Relaxed structures from a DFT study of the gas-phase abstraction Co(tmeda)Cl2 + SiH3 → Co(tmeda)Cl + SiH3Cl; tmeda: tetramethylethylenediamine

They can include metastable forms and fragments. Learned potentials proposed many of the starting structures.

The products' complex (6 C, 2 Cl, 1 Co, 19 H, 2 N and 1 Si atoms, triplet), relaxed in ωB97X-D3(BJ):
31
pbc="F F F"
Co -1.056 0.011 0.628
C -1.205 0.532 -2.312
H -2.102 -0.101 -2.343
H -1.511 1.521 -1.945
H -0.787 0.621 -3.333
N -0.233 -0.059 -1.382
C 0.108 -1.418 -1.818
H 0.571 -1.413 -2.823
H -0.803 -2.031 -1.852
H 0.798 -1.89 -1.107
C 0.967 0.786 -1.27
H 1.634 0.654 -2.145
H 0.638 1.835 -1.273
C 1.734 0.492 0.013
H 2.646 1.118 0.059
H 2.062 -0.557 0.016
N 0.889 0.698 1.202
C 0.732 2.129 1.513
H 1.708 2.595 1.749
H 0.055 2.238 2.37
H 0.27 2.657 0.669
C 1.447 0.001 2.367
H 0.771 0.128 3.223
H 2.445 0.399 2.638
H 1.534 -1.072 2.15
Cl -1.599 -3.98 0.679
Cl -2.787 1.333 0.819
Si -2.213 -1.975 0.832
H -3.046 -1.817 -0.385
H -2.997 -1.923 2.082
H -0.672 -1.51 0.981

The reactants' complex (6 C, 2 Cl, 1 Co, 19 H, 2 N and 1 Si atoms, triplet), relaxed in ωB97X-D3(BJ):
31
pbc="F F F"
Co -0.085 1.025 0.633
C -2.347 -0.808 1.59
H -1.615 -1.093 2.356
H -2.881 0.082 1.948
H -3.073 -1.628 1.436
N -1.651 -0.48 0.337
C -2.636 -0.043 -0.664
H -3.366 -0.848 -0.869
H -2.141 0.251 -1.597
H -3.159 0.845 -0.289
C -0.874 -1.636 -0.142
H -0.383 -2.092 0.729
H -1.537 -2.405 -0.584
C 0.17 -1.208 -1.163
H 0.7 -2.093 -1.56
H -0.322 -0.716 -2.014
N 1.137 -0.245 -0.588
C 1.816 0.475 -1.679
H 1.093 1.114 -2.203
H 2.277 -0.235 -2.39
H 2.602 1.116 -1.262
C 2.132 -0.943 0.246
H 1.637 -1.473 1.067
H 2.715 -1.657 -0.363
H 2.805 -0.204 0.697
Cl -0.896 2.743 -0.491
Cl 0.419 0.679 2.763
Si 1.571 2.616 0.965
H 1.098 3.648 1.911
H 1.994 3.257 -0.31
H 2.801 1.957 1.493
